Relaxed structures from a DFT study of Er on C's site in SiC (P63mc)

They can include metastable forms and reference structures, such as a clean host or a free molecule. Learned potentials proposed many of the starting structures, and made any amorphous part.

A periodic cell (C47ErSi48, atomic moments summing to 0.5 μB), relaxed in r2SCAN:
96
Lattice="0 0 10.0772 9.2335 5.3309 0 0 10.6619 0" pbc="T T T"
C 6.07 5.375 1.826
C 3.145 10.706 1.832
C 4.567 2.639 1.854
C 1.535 2.686 1.882
C 3.042 5.326 1.873
C 1.562 7.923 1.881
C 4.663 7.982 1.86
C 7.694 8.016 1.878
C 9.228 10.645 1.876
C 6.18 10.667 1.871
C 7.681 13.269 1.88
Er 0.008 9.771 2.132
Si 3.041 1.781 2.5
Si 1.527 4.437 2.511
Si 4.547 4.423 2.496
Si 0 7.03 2.547
Si 3.133 7.073 2.526
Si 6.187 7.112 2.497
Si 9.227 7.089 2.542
Si 4.691 9.764 2.497
Si 7.692 9.766 2.509
Si 6.1 12.429 2.526
Si 6.877 4.049 2.797
Si 2.362 9.366 2.804
C 3.065 1.798 4.403
C 7.685 4.449 4.411
C 1.535 4.478 4.402
C 4.595 4.469 4.406
C 0 7.123 4.429
C 3.086 7.117 4.425
C 6.169 7.127 4.4
C 1.549 9.78 4.411
C 4.636 9.797 4.406
C 7.692 9.808 4.401
C 6.147 12.447 4.426
C 0.001 1.875 4.465
Si 0 0.086 4.992
Si 1.535 2.717 5.041
Si 4.607 2.689 5.033
Si 3.064 5.347 5.048
Si 4.631 8.017 5.032
Si 7.7 8.047 5.039
Si 6.166 10.679 5.048
Si 9.232 10.668 5.044
Si 6.128 5.37 5.054
Si 1.542 7.99 5.079
Si 3.107 10.704 5.055
Si 7.691 13.323 5.079
C 0 0.021 6.891
C 1.548 2.709 6.914
C 4.612 2.69 6.919
C 3.07 5.354 6.928
C 6.14 5.35 6.916
C 1.539 8.015 6.946
C 4.621 8.021 6.919
C 7.685 8.039 6.913
C 3.09 10.681 6.915
C 6.16 10.685 6.928
C 9.232 10.683 6.929
C 7.696 13.347 6.947
Si 1.557 0.933 7.507
Si 7.677 6.264 7.506
Si 0.001 3.574 7.552
Si 3.078 3.582 7.561
Si 6.149 3.575 7.555
Si 1.536 6.233 7.565
Si 4.605 6.246 7.551
Si 0.002 8.916 7.565
Si 3.087 8.906 7.554
Si 6.157 8.913 7.56
Si 4.627 11.577 7.551
Si 7.697 11.565 7.565
C 1.587 0.954 9.368
C 0.002 3.572 9.446
C 3.08 3.589 9.444
C 6.151 3.574 9.449
C 4.607 6.244 9.432
C 7.648 6.285 9.367
C 3.085 8.905 9.449
C 6.157 8.919 9.444
C 4.626 11.573 9.431
C 1.534 6.237 9.45
C 0.005 8.923 9.466
C 7.701 11.57 9.45
Si -0.001 0.16 9.929
Si 6.15 5.361 10.041
Si 3.08 10.692 10.041
Si 1.548 2.696 10.075
Si 4.597 2.678 10.066
Si 3.078 5.352 10.071
Si 1.553 8.007 10.057
Si 4.635 8.011 10.066
Si 7.687 8.026 10.073
Si 6.155 10.685 10.069
Si 9.232 10.675 10.069
Si 7.685 13.342 10.056

A periodic cell (C47ErSi48, charge +5), relaxed in HSE06:
96
Lattice="0 0 10.0772 9.2335 5.3309 0 0 10.6619 0" pbc="T T T"
Si 1.549 2.691 0.009
Si 0.015 5.336 0.014
Si 1.559 8.022 0
Si 4.629 8.007 0.014
Si 7.727 8.001 -0.001
Si 3.104 10.658 0.009
Er 8.537 4.931 1.284
C 1.603 2.704 1.901
C 4.641 2.679 1.893
C 6.147 5.295 1.903
C 0.005 5.352 1.899
C 3.033 5.399 1.877
C 7.764 7.878 1.9
C 4.637 7.991 1.899
C 1.472 8.116 1.901
C 6.19 10.587 1.877
C 3.142 10.7 1.901
C 7.66 13.337 1.903
Si 3.116 1.8 2.547
Si 1.54 4.484 2.534
Si 4.494 4.466 2.496
Si 3.075 7.167 2.535
Si 7.745 9.74 2.535
Si 4.654 9.754 2.534
Si 6.114 12.32 2.496
Si 6.163 7.096 2.564
Si 9.226 12.451 2.564
Si 0.153 1.869 2.665
Si 1.696 9.859 2.666
Si 6.878 3.97 3.006
C 3.102 1.791 4.431
C 4.662 4.444 4.392
C 1.567 4.462 4.415
C 0.021 7.119 4.442
C 3.099 7.13 4.414
C 6.176 7.121 4.441
C 4.648 9.788 4.415
C 7.724 9.78 4.414
C 6.18 12.477 4.392
C 0.037 1.803 4.508
C 7.689 4.439 4.536
C 1.579 9.793 4.509
Si 3.09 5.36 5.04
Si 6.187 10.657 5.04
Si 0.038 0.022 5.057
Si 1.593 2.709 5.065
Si 4.627 2.671 5.055
Si 0.028 5.331 5.055
Si 6.126 5.391 5.113
Si 1.571 7.99 5.059
Si 4.631 8.021 5.055
Si 7.705 8.027 5.058
Si 3.143 10.686 5.065
Si 7.732 13.271 5.114
C 1.576 2.72 6.931
C 4.633 2.674 6.932
C 0.019 5.332 6.938
C 3.095 5.345 6.925
C 1.573 7.986 6.934
C 4.628 8.012 6.938
C 7.703 8.03 6.934
C 3.144 10.666 6.93
C 6.177 10.669 6.925
C 0.018 0.01 7.049
C 6.124 5.335 6.957
C 7.683 13.297 6.957
Si 1.72 0.992 7.488
Si 7.582 6.298 7.5
Si 0.013 8.747 7.501
Si 6.149 3.55 7.559
Si 0.021 3.57 7.574
Si 3.114 3.588 7.574
Si 1.554 6.21 7.569
Si 4.591 6.251 7.571
Si 3.103 8.895 7.574
Si 6.156 8.902 7.569
Si 7.71 11.512 7.571
Si 4.665 11.564 7.573
Si 0.075 0.043 8.965
C 1.59 0.918 9.418
C 6.143 3.546 9.447
C 7.69 6.201 9.425
C 9.215 14.221 9.426
C 0.016 3.556 9.467
C 3.086 3.571 9.467
C 1.533 6.248 9.465
C 4.599 6.238 9.462
C 3.088 8.898 9.467
C 6.178 8.864 9.464
C 4.636 11.548 9.467
C 7.702 11.525 9.462
Si 6.074 5.306 10.023
Si 7.632 13.27 10.024
Si 4.603 2.657 10.075
Si 3.057 5.351 10.072
Si 6.163 10.633 10.072

A periodic cell (C47ErSi48, charge +4, net moment 1 μB), relaxed in HSE06:
96
Lattice="0 0 10.0772 9.2335 5.3309 0 0 10.6619 0" pbc="T T T"
Si 1.55 2.691 0.011
Si 4.605 2.659 0.007
Si 0.015 5.337 0.019
Si 3.062 5.349 0.009
Si 4.629 8.007 0.018
Si 6.163 10.638 0.009
Si 3.106 10.659 0.011
Er 8.57 15.609 1.24
C 1.599 2.704 1.903
C 4.631 2.674 1.888
C 6.154 5.321 1.881
C 0.011 5.35 1.902
C 3.049 5.388 1.888
C 7.767 7.891 1.899
C 4.639 7.997 1.901
C 1.484 8.113 1.9
C 6.189 10.606 1.887
C 3.14 10.697 1.903
C 7.684 13.331 1.881
Si 3.119 1.802 2.542
Si 1.55 4.485 2.536
Si 4.54 4.456 2.516
Si 3.082 7.157 2.536
Si 4.659 9.762 2.536
Si 7.74 9.75 2.536
Si 6.128 12.366 2.516
Si -0.001 7.122 2.555
Si 6.168 7.1 2.555
Si 0.148 1.871 2.666
Si 1.696 9.854 2.668
Si 6.982 4.031 2.957
C 3.098 1.789 4.428
C 1.553 4.46 4.419
C 4.621 4.455 4.414
C 0.01 7.12 4.438
C 3.09 7.125 4.416
C 6.171 7.11 4.437
C 4.639 9.777 4.419
C 7.716 9.775 4.416
C 6.168 12.435 4.414
C 0.033 1.799 4.508
C 1.574 9.791 4.509
C 7.683 4.436 4.572
Si 4.63 2.673 5.05
Si 3.079 5.352 5.048
Si 6.175 10.652 5.048
Si 0.028 0.016 5.059
Si 1.588 2.707 5.061
Si 0.017 5.331 5.051
Si 6.109 5.368 5.108
Si 1.563 7.986 5.053
Si 4.625 8.011 5.051
Si 7.698 8.022 5.053
Si 3.139 10.684 5.062
Si 7.704 13.268 5.109
C 1.574 2.72 6.929
C 4.63 2.672 6.934
C 0.014 5.332 6.938
C 3.084 5.347 6.935
C 1.571 7.982 6.929
C 4.625 8.008 6.938
C 7.699 8.03 6.929
C 3.143 10.665 6.929
C 6.173 10.659 6.935
C 0.018 0.01 7.044
C 6.116 5.336 6.958
C 7.679 13.29 6.959
Si 1.719 0.992 7.487
Si 7.577 6.297 7.492
Si 0.009 8.744 7.493
Si 6.148 3.549 7.562
Si 0.018 3.569 7.572
Si 3.113 3.589 7.577
Si 1.55 6.209 7.575
Si 4.587 6.248 7.575
Si 3.1 8.892 7.572
Si 6.153 8.899 7.575
Si 7.705 11.509 7.576
Si 4.665 11.563 7.577
Si 0.073 0.042 8.954
C 1.591 0.918 9.417
C 6.146 3.548 9.449
C 7.691 6.211 9.401
C 9.225 14.216 9.401
C 0.017 3.558 9.466
C 3.087 3.571 9.468
C 1.534 6.246 9.47
C 4.599 6.24 9.465
C 3.089 8.898 9.466
C 6.177 8.867 9.469
C 4.636 11.549 9.468
C 7.703 11.524 9.465
Si 6.084 5.314 10.025
Si 7.644 13.274 10.025
Si 1.56 8.022 10.076
Si 7.727 8.003 10.075

A periodic cell (C47ErSi48, charge +3), relaxed in HSE06:
96
Lattice="0 0 10.0772 9.2335 5.3309 0 0 10.6619 0" pbc="T T T"
Si 1.541 2.685 0.018
Si 4.606 2.659 0.017
Si 0.01 5.337 0.024
Si 3.066 5.343 0.022
Si 4.627 8.003 0.023
Si 6.159 10.645 0.022
Si 3.095 10.654 0.018
Er 8.722 15.696 1.078
C 1.597 2.704 1.911
C 4.64 2.679 1.898
C 0.019 5.349 1.905
C 6.173 5.316 1.901
C 3.071 5.379 1.899
C 7.77 7.889 1.894
C 4.641 8.004 1.905
C 1.484 8.117 1.896
C 6.191 10.63 1.899
C 3.137 10.694 1.911
C 7.689 13.348 1.901
Si 3.125 1.805 2.542
Si 1.56 4.482 2.538
Si 4.598 4.455 2.522
Si 6.172 7.092 2.55
Si 3.082 7.157 2.529
Si 4.66 9.772 2.538
Si 7.74 9.751 2.529
Si 6.156 12.416 2.522
Si 9.227 12.46 2.55
Si 0.149 1.834 2.67
Si 1.663 9.871 2.674
Si 7.415 14.941 2.911
C 3.088 1.783 4.432
C 4.601 4.445 4.415
C 1.541 4.455 4.424
C 3.081 7.118 4.413
C 6.163 7.098 4.438
C 4.628 9.769 4.424
C 7.705 9.771 4.413
C 6.15 12.424 4.415
C 9.228 12.45 4.438
C 0.02 1.786 4.513
C 1.557 9.786 4.515
C 7.635 4.408 4.684
Si 4.623 2.669 5.048
Si 0.005 5.33 5.05
Si 3.073 5.342 5.045
Si 1.553 7.979 5.046
Si 4.619 8 5.05
Si 7.687 8.017 5.045
Si 6.163 10.652 5.045
Si 0 0 5.076
Si 1.575 2.697 5.061
Si 6.082 5.342 5.109
Si 3.124 10.677 5.061
Si 7.667 13.257 5.11
C 1.566 2.715 6.931
C 4.622 2.668 6.937
C 0.004 5.327 6.94
C 3.077 5.34 6.938
C 1.571 7.97 6.918
C 4.616 8.002 6.94
C 7.688 8.037 6.918
C 3.135 10.66 6.932
C 6.164 10.656 6.938
C 0.012 0.007 7.031
C 6.091 5.332 6.96
C 7.663 13.271 6.96
Si 1.715 0.99 7.493
Si 7.548 6.304 7.475
Si 0.001 8.715 7.475
Si 6.143 3.546 7.57
Si 0.009 3.565 7.572
Si 3.107 3.584 7.582
Si 1.544 6.201 7.576
Si 4.579 6.241 7.591
Si 3.092 8.886 7.572
Si 6.143 8.899 7.576
Si 7.695 11.506 7.591
Si 4.658 11.56 7.582
Si 0.047 0.027 8.897
C 7.663 6.232 9.348
C 9.229 14.182 9.347
C 1.567 0.905 9.424
C 6.142 3.545 9.453
C 0.012 3.558 9.465
C 3.08 3.563 9.474
C 1.537 6.236 9.472
C 4.601 6.232 9.479
C 3.087 8.893 9.466
C 6.169 8.875 9.471
C 4.626 11.547 9.474
C 7.698 11.53 9.48
Si 6.104 5.31 10.052
Si 1.554 8.014 10.067
Si 7.718 8.001 10.067
Si 7.651 13.292 10.052

A periodic cell (C47ErSi48, charge +2, net moment 1 μB), relaxed in HSE06:
96
Lattice="0 0 10.0772 9.2335 5.3309 0 0 10.6619 0" pbc="T T T"
Si 1.539 2.684 0.023
Si 4.606 2.661 0.017
Si 0.01 5.336 0.025
Si 3.07 5.338 0.024
Si 1.559 8.001 0.003
Si 4.625 8.006 0.024
Si 7.706 8.015 0
Si 3.092 10.655 0.023
Si 6.156 10.655 0.024
Er 8.723 5.056 1.114
C 1.585 2.708 1.908
C 4.633 2.674 1.898
C 0.013 5.344 1.904
C 6.174 5.32 1.905
C 3.085 5.356 1.899
C 1.535 8.019 1.899
C 4.635 8.002 1.904
C 7.715 7.976 1.897
C 3.133 10.68 1.908
C 6.179 10.654 1.899
C 7.696 13.351 1.906
Si 3.103 1.792 2.532
Si 4.603 4.447 2.52
Si 1.558 4.472 2.531
Si 0.007 7.118 2.544
Si 3.088 7.125 2.524
Si 6.167 7.109 2.544
Si 4.649 9.776 2.531
Si 7.715 9.772 2.523
Si 6.153 12.425 2.52
Si 0.081 1.834 2.619
Si 1.621 9.811 2.614
Si 7.418 4.283 2.921
C 3.08 1.78 4.426
C 4.6 4.442 4.416
C 1.538 4.456 4.42
C 3.085 7.11 4.413
C 6.161 7.099 4.436
C 4.627 9.768 4.42
C 7.699 9.78 4.412
C 6.147 12.427 4.417
C 9.227 12.45 4.437
C 0.009 1.793 4.497
C 1.555 9.775 4.495
C 7.632 4.408 4.693
Si 1.56 2.693 5.045
Si 4.616 2.666 5.044
Si 0.001 5.332 5.045
Si 3.071 5.339 5.044
Si 1.556 7.982 5.037
Si 4.617 7.999 5.045
Si 7.69 8.021 5.038
Si 3.11 10.667 5.043
Si 6.159 10.654 5.043
Si 0.005 0.004 5.05
Si 6.081 5.344 5.11
Si 7.668 13.258 5.111
C 1.563 2.715 6.922
C 4.621 2.669 6.935
C 0.003 5.328 6.938
C 3.078 5.338 6.936
C 1.571 7.968 6.914
C 4.614 8.003 6.938
C 7.685 8.041 6.913
C 3.131 10.659 6.921
C 6.162 10.661 6.936
C 0.012 0.009 7.036
C 6.093 5.335 6.962
C 7.667 13.274 6.963
Si 1.709 0.988 7.488
Si 7.556 6.308 7.477
Si 0.007 8.724 7.48
Si 6.143 3.548 7.572
Si 0.007 3.564 7.57
Si 3.103 3.581 7.579
Si 1.544 6.2 7.574
Si 4.58 6.242 7.592
Si 3.089 8.887 7.57
Si 6.141 8.902 7.574
Si 7.695 11.509 7.593
Si 4.651 11.56 7.578
Si 0.051 0.032 8.922
C 7.662 6.245 9.348
C 1.579 0.914 9.412
C 0.005 8.851 9.354
C 6.144 3.549 9.456
C 0.008 3.559 9.462
C 3.08 3.562 9.469
C 1.54 6.228 9.466
C 4.604 6.233 9.479
C 3.084 8.892 9.463
C 6.162 8.886 9.465
C 7.699 11.536 9.48
C 4.623 11.55 9.469
Si 6.114 5.317 10.058
Si 7.662 13.304 10.06

A periodic cell (C47ErSi48, charge +1), relaxed in HSE06:
96
Lattice="0 0 10.0772 9.2335 5.3309 0 0 10.6619 0" pbc="T T T"
Si 1.508 2.696 0.021
Si 4.583 2.683 0.021
Si 3.054 5.337 0.024
Si 6.114 5.335 0.024
Si 4.604 8.005 0.014
Si 7.677 8.017 0.025
Si 6.13 10.671 0.023
Si 9.199 10.673 0.022
Er 0.404 10.265 1.144
C 1.551 2.748 1.901
C 4.585 2.686 1.899
C 3.039 5.363 1.895
C 6.053 5.365 1.903
C 1.526 8.017 1.898
C 4.588 8.028 1.894
C 7.646 8.048 1.9
C 3.037 10.676 1.903
C 6.122 10.688 1.897
C 9.199 10.694 1.901
C 7.663 13.341 1.889
Si 3.04 1.811 2.534
Si 1.514 4.487 2.522
Si 4.554 4.463 2.526
Si 3.07 7.117 2.514
Si 6.125 7.134 2.521
Si 9.22 7.148 2.529
Si 4.605 9.795 2.515
Si 7.659 9.805 2.523
Si 6.123 12.46 2.514
Si 9.197 12.463 2.535
Si 7.569 4.478 2.613
Si 1.801 9.631 2.904
C 3.051 1.78 4.431
C 4.579 4.448 4.418
C 1.512 4.468 4.415
C 3.067 7.108 4.413
C 6.133 7.12 4.418
C 4.606 9.786 4.415
C 7.673 9.797 4.415
C 6.124 12.447 4.406
C 9.215 12.463 4.43
C 7.64 4.448 4.506
C 9.212 7.132 4.462
C 1.578 9.751 4.68
Si 1.515 2.698 5.024
Si 4.595 2.678 5.039
Si 3.053 5.336 5.042
Si 6.098 5.344 5.04
Si 9.203 5.349 5.018
Si 4.6 8.007 5.037
Si 7.669 8.026 5.021
Si 6.14 10.678 5.038
Si 9.209 10.675 5.04
Si 7.648 13.324 5.033
Si 1.545 7.942 5.1
Si 3.124 10.689 5.108
C 1.526 2.717 6.909
C 4.595 2.679 6.933
C 3.049 5.341 6.934
C 6.078 5.341 6.919
C 4.59 8.011 6.929
C 7.652 8.049 6.908
C 6.129 10.678 6.932
C 9.206 10.669 6.934
C 7.637 13.304 6.908
C 9.197 5.35 7.038
C 1.544 7.953 6.951
C 3.109 10.681 6.962
Si 1.641 0.985 7.489
Si 7.513 6.321 7.484
Si 9.203 14.071 7.464
Si 3.07 3.58 7.57
Si 6.122 3.567 7.564
Si 1.516 6.19 7.587
Si 4.561 6.24 7.576
Si 3.067 8.891 7.567
Si 6.115 8.917 7.57
Si 9.207 8.902 7.566
Si 7.665 11.539 7.569
Si 4.626 11.581 7.592
Si 9.156 5.363 8.953
C 9.203 14.163 9.323
C 1.533 0.925 9.373
C 7.621 6.252 9.402
C 3.053 3.567 9.458
C 6.126 3.569 9.456
C 1.512 6.21 9.472
C 4.585 6.233 9.464
C 3.066 8.889 9.45
C 6.135 8.9 9.459
C 9.207 8.896 9.459
C 4.595 11.57 9.48
C 7.665 11.556 9.459
Si 1.549 7.976 10.052
Si 3.066 10.659 10.068
Si 7.645 13.328 10.072

A periodic cell (C47ErSi48, net moment 1 μB), relaxed in HSE06:
96
Lattice="0 0 10.0772 9.2335 5.3309 0 0 10.6619 0" pbc="T T T"
C 1.54 7.911 1.83
C 7.618 8.044 1.83
C 1.58 2.717 1.885
C 4.626 2.672 1.876
C 3.091 5.304 1.87
C 6.145 5.317 1.882
C 4.654 7.965 1.859
C 3.147 10.671 1.886
C 6.138 10.69 1.871
C 9.227 10.711 1.86
C 7.675 13.325 1.883
Er 0.769 11.101 2.112
Si 4.622 4.437 2.509
Si 1.535 4.503 2.525
Si 7.713 4.454 2.549
Si 3.123 7.044 2.494
Si 6.167 7.074 2.5
Si 4.671 9.742 2.525
Si 7.663 9.846 2.494
Si 6.152 12.448 2.51
Si 9.209 12.467 2.501
Si 3.139 1.812 2.551
Si 9.164 8.015 2.807
Si 2.294 9.259 2.81
C 3.065 1.77 4.432
C 1.526 4.442 4.425
C 4.585 4.427 4.402
C 3.064 7.076 4.402
C 6.143 7.087 4.402
C 9.221 7.109 4.415
C 1.534 9.762 4.415
C 4.61 9.763 4.425
C 7.66 9.778 4.401
C 6.125 12.421 4.403
C 9.208 12.439 4.402
C 7.606 4.392 4.471
Si 4.612 2.664 5.043
Si 3.067 5.312 5.048
Si 6.113 5.303 5.04
Si 9.157 5.287 4.995
Si 4.602 7.976 5.029
Si 6.134 10.663 5.048
Si 9.208 10.659 5.029
Si 7.649 13.305 5.041
Si 1.541 2.669 5.078
Si 1.518 7.952 5.053
Si 7.646 8.001 5.053
Si 3.082 10.663 5.078
C 1.523 2.655 6.947
C 4.6 2.656 6.927
C 3.06 5.313 6.93
C 6.113 5.319 6.913
C 9.214 5.32 6.893
C 1.531 7.975 6.914
C 4.597 7.981 6.917
C 7.671 8.001 6.914
C 3.06 10.653 6.947
C 6.131 10.656 6.93
C 9.21 10.653 6.918
C 7.663 13.297 6.914
Si 7.647 6.215 7.503
Si 9.206 14.178 7.504
Si 1.512 0.873 7.565
Si 3.068 3.544 7.565
Si 6.141 3.546 7.552
Si 1.522 6.198 7.551
Si 4.594 6.207 7.56
Si 3.064 8.869 7.553
Si 6.128 8.881 7.551
Si 9.213 8.882 7.554
Si 4.603 11.547 7.565
Si 7.672 11.538 7.561
C 6.142 3.547 9.446
C 1.527 6.202 9.433
C 4.591 6.206 9.445
C 7.615 6.233 9.363
C 3.067 8.871 9.447
C 6.133 8.885 9.433
C 9.216 8.883 9.447
C 7.669 11.536 9.446
C 9.204 14.142 9.363
C 1.508 0.871 9.467
C 3.067 3.542 9.451
C 4.6 11.548 9.451
Si 9.091 5.25 9.916
Si 1.517 7.981 10.039
Si 7.669 7.987 10.039
Si 1.522 2.671 10.056
Si 4.606 2.661 10.07
Si 3.061 5.321 10.069
Si 6.129 5.324 10.075
Si 4.614 7.975 10.066
Si 3.074 10.645 10.056
Si 6.138 10.654 10.069
Si 9.214 10.672 10.066
Si 7.675 13.309 10.075

A periodic cell (C47ErSi48, charge -1), relaxed in HSE06:
96
Lattice="0 0 10.0772 9.2335 5.3309 0 0 10.6619 0" pbc="T T T"
Si 3.08 5.346 0.008
Si 6.152 10.675 0.006
C 6.104 5.361 1.819
C 4.694 7.96 1.84
C 3.112 10.7 1.821
C 4.549 13.286 1.844
C 1.531 2.687 1.881
C 3.055 5.327 1.882
C 1.548 7.913 1.87
C 7.701 8.011 1.877
C 9.229 10.635 1.876
C 6.163 10.656 1.878
C 7.692 13.253 1.87
Er 0.013 9.755 2.094
Si 3.033 1.766 2.488
Si 1.539 4.441 2.507
Si 4.569 4.403 2.5
Si 0.001 7.023 2.537
Si 3.145 7.105 2.534
Si 6.199 7.094 2.485
Si 9.232 7.087 2.543
Si 4.652 9.731 2.504
Si 7.682 9.766 2.505
Si 6.09 12.437 2.534
Si 6.857 4.006 2.822
Si 2.389 9.328 2.831
C 3.064 1.788 4.396
C 7.691 4.445 4.421
C 1.535 4.469 4.402
C 4.588 4.458 4.411
C 0 7.115 4.426
C 3.084 7.098 4.437
C 6.169 7.116 4.395
C 1.54 9.777 4.42
C 4.646 9.792 4.414
C 7.693 9.8 4.4
C 6.149 12.431 4.434
C 0 1.867 4.467
Si 1.538 2.708 5.032
Si 4.608 2.679 5.026
Si -0.001 5.33 5.037
Si 6.128 5.355 5.048
Si 9.232 5.406 4.991
Si 4.627 8.009 5.025
Si 7.696 8.038 5.031
Si 3.107 10.689 5.047
Si 3.065 5.335 5.053
Si 1.544 7.984 5.075
Si 6.167 10.67 5.052
Si 7.689 13.318 5.075
C 0.001 0.016 6.89
C 1.55 2.703 6.907
C 4.613 2.681 6.917
C 0 5.343 6.926
C 3.07 5.344 6.935
C 6.139 5.341 6.913
C 1.538 8.006 6.946
C 4.623 8.012 6.917
C 7.685 8.033 6.906
C 3.094 10.672 6.912
C 6.167 10.677 6.934
C 7.699 13.338 6.947
Si 1.56 0.927 7.494
Si 0.001 3.565 7.549
Si 7.676 6.257 7.494
Si 3.08 3.574 7.561
Si 6.15 3.566 7.553
Si 1.536 6.225 7.567
Si 4.606 6.237 7.552
Si 0.003 8.911 7.563
Si 3.087 8.898 7.553
Si 6.158 8.905 7.559
Si 4.63 11.567 7.551
Si 7.7 11.556 7.568
C 1.594 0.954 9.349
C 0.002 3.565 9.442
C 3.08 3.582 9.443
C 6.152 3.562 9.445
C 4.609 6.231 9.43
C 7.642 6.283 9.35
C 3.086 8.896 9.446
C 6.158 8.912 9.439
C 4.626 11.562 9.429
C 1.534 6.227 9.451
C 0.004 8.92 9.459
C 7.701 11.559 9.451
Si 0.001 0.167 9.892
Si 6.156 5.351 10.041
Si 3.076 10.685 10.042
Si 1.548 2.689 10.075
Si 4.594 2.666 10.066
Si 1.551 7.998 10.059
Si 4.641 7.999 10.064
Si 7.686 8.019 10.072
Si 9.232 10.666 10.073
Si 7.687 13.331 10.058

A periodic cell (C47ErSi48, charge +3, net moment 2 μB), relaxed in HSE06:
96
Lattice="0 0 10.0772 9.2335 5.3309 0 0 10.6619 0" pbc="T T T"
Si 1.548 2.69 0.019
Si 4.606 2.659 0.01
Si 0.017 5.337 0.022
Si 3.069 5.343 0.014
Si 1.569 8.006 0.014
Si 4.63 8.008 0.022
Si 7.719 8.018 0.012
Si 6.162 10.649 0.014
Si 3.103 10.657 0.019
Er 8.602 4.987 1.287
C 1.587 2.706 1.903
C 0.009 5.346 1.903
C 6.158 5.329 1.885
C 3.065 5.364 1.89
C 1.54 8.019 1.905
C 4.635 7.995 1.902
C 7.718 7.98 1.904
C 6.178 10.631 1.89
C 3.134 10.681 1.903
C 4.624 13.33 1.89
C 7.697 13.331 1.886
Si 3.099 1.788 2.534
Si 4.548 4.446 2.519
Si 1.55 4.474 2.531
Si 3.091 7.126 2.532
Si 4.648 9.766 2.531
Si 7.718 9.773 2.531
Si 6.126 12.377 2.519
Si 0.085 1.868 2.624
Si 0.017 7.113 2.55
Si 6.168 7.118 2.55
Si 1.653 9.798 2.618
Si 6.982 14.692 2.953
C 3.093 1.786 4.426
C 1.553 4.461 4.418
C 4.621 4.453 4.419
C 0.013 7.119 4.437
C 3.096 7.117 4.419
C 6.172 7.113 4.437
C 4.64 9.776 4.418
C 7.711 9.784 4.418
C 6.168 12.437 4.419
C 0.025 1.807 4.5
C 1.576 9.78 4.497
C 7.685 4.437 4.568
Si 0.035 0.02 5.034
Si 1.577 2.703 5.05
Si 4.627 2.671 5.049
Si 0.016 5.332 5.049
Si 3.08 5.349 5.049
Si 1.569 7.988 5.048
Si 4.626 8.009 5.049
Si 7.703 8.026 5.049
Si 3.128 10.675 5.048
Si 6.173 10.654 5.049
Si 6.114 5.369 5.106
Si 7.708 13.272 5.107
C 1.573 2.719 6.924
C 4.631 2.673 6.935
C 0.014 5.332 6.938
C 3.087 5.344 6.936
C 1.574 7.979 6.928
C 4.625 8.008 6.938
C 7.697 8.035 6.928
C 3.141 10.664 6.923
C 6.172 10.663 6.936
C 0.02 0.011 7.05
C 6.121 5.338 6.959
C 7.684 13.294 6.96
Si 1.715 0.99 7.487
Si 7.585 6.302 7.496
Si 0.017 8.748 7.499
Si 0.018 3.568 7.573
Si 3.112 3.586 7.577
Si 6.151 3.551 7.566
Si 1.552 6.207 7.576
Si 4.59 6.247 7.578
Si 3.099 8.892 7.573
Si 6.152 8.902 7.575
Si 7.706 11.513 7.579
Si 4.661 11.562 7.576
Si 0.074 0.042 8.972
C 1.597 0.922 9.414
C 7.693 6.223 9.406
C 0.003 8.884 9.41
C 0.016 3.559 9.465
C 3.088 3.568 9.466
C 6.151 3.551 9.454
C 1.54 6.237 9.467
C 4.605 6.239 9.466
C 3.09 8.895 9.465
C 6.172 8.877 9.466
C 7.706 11.532 9.467
C 4.634 11.551 9.466
Si 6.098 5.319 10.036
Si 7.658 13.286 10.039

A periodic cell (C47ErSi48, charge +5), relaxed in DD-RSH-CAM:
96
Lattice="0 0 10.0772 9.2335 5.3309 0 0 10.6619 0" pbc="T T T"
Si 1.548 2.691 0.008
Si 0.015 5.336 0.014
Si 1.559 8.022 -0.001
Si 4.629 8.006 0.014
Si 3.104 10.658 0.008
Er 8.543 4.935 1.288
C 1.604 2.705 1.901
C 4.64 2.678 1.893
C 6.144 5.297 1.903
C 0.005 5.352 1.899
C 3.031 5.399 1.877
C 7.762 7.879 1.899
C 4.637 7.991 1.899
C 1.472 8.114 1.9
C 6.189 10.586 1.876
C 3.144 10.7 1.901
C 7.659 13.334 1.903
Si 3.116 1.8 2.548
Si 1.541 4.485 2.534
Si 4.493 4.466 2.496
Si 3.076 7.165 2.536
Si 7.745 9.741 2.535
Si 4.654 9.754 2.534
Si 6.113 12.319 2.496
Si 6.162 7.095 2.565
Si 9.226 12.451 2.565
Si 0.152 1.876 2.668
Si 1.702 9.855 2.668
Si 6.877 3.97 3.005
C 3.102 1.791 4.431
C 4.662 4.444 4.392
C 1.567 4.462 4.415
C 0.021 7.119 4.442
C 3.099 7.13 4.415
C 6.176 7.121 4.442
C 4.648 9.788 4.415
C 7.724 9.78 4.414
C 6.179 12.477 4.392
C 0.037 1.805 4.511
C 7.689 4.44 4.536
C 1.581 9.792 4.511
Si 3.089 5.36 5.04
Si 6.187 10.657 5.04
Si 0.039 0.022 5.053
Si 1.593 2.71 5.066
Si 4.627 2.671 5.055
Si 0.028 5.331 5.055
Si 6.126 5.391 5.113
Si 1.572 7.989 5.059
Si 4.631 8.021 5.055
Si 7.705 8.028 5.059
Si 3.143 10.687 5.066
Si 7.731 13.271 5.113
C 1.577 2.721 6.931
C 4.633 2.674 6.932
C 0.019 5.332 6.938
C 3.095 5.345 6.925
C 1.573 7.985 6.934
C 4.627 8.012 6.938
C 7.702 8.031 6.933
C 3.145 10.666 6.931
C 6.177 10.669 6.925
C 0.018 0.01 7.047
C 6.123 5.335 6.956
C 7.682 13.296 6.957
Si 1.72 0.992 7.488
Si 7.582 6.298 7.499
Si 0.013 8.746 7.5
Si 6.149 3.55 7.559
Si 0.021 3.57 7.575
Si 3.115 3.588 7.574
Si 1.554 6.21 7.569
Si 4.591 6.251 7.571
Si 3.103 8.895 7.575
Si 6.156 8.902 7.569
Si 7.71 11.512 7.571
Si 4.666 11.564 7.574
Si 0.074 0.042 8.963
C 1.59 0.918 9.42
C 6.142 3.546 9.446
C 7.689 6.203 9.423
C 9.216 14.219 9.424
C 0.016 3.557 9.468
C 3.086 3.571 9.467
C 1.533 6.247 9.465
C 4.598 6.238 9.462
C 3.088 8.897 9.468
C 6.177 8.865 9.465
C 4.636 11.548 9.467
C 7.702 11.525 9.462
Si 6.074 5.305 10.022
Si 7.631 13.27 10.023
Si 4.603 2.657 10.075
Si 3.057 5.351 10.072
Si 7.727 8.001 10.076
Si 6.162 10.633 10.072
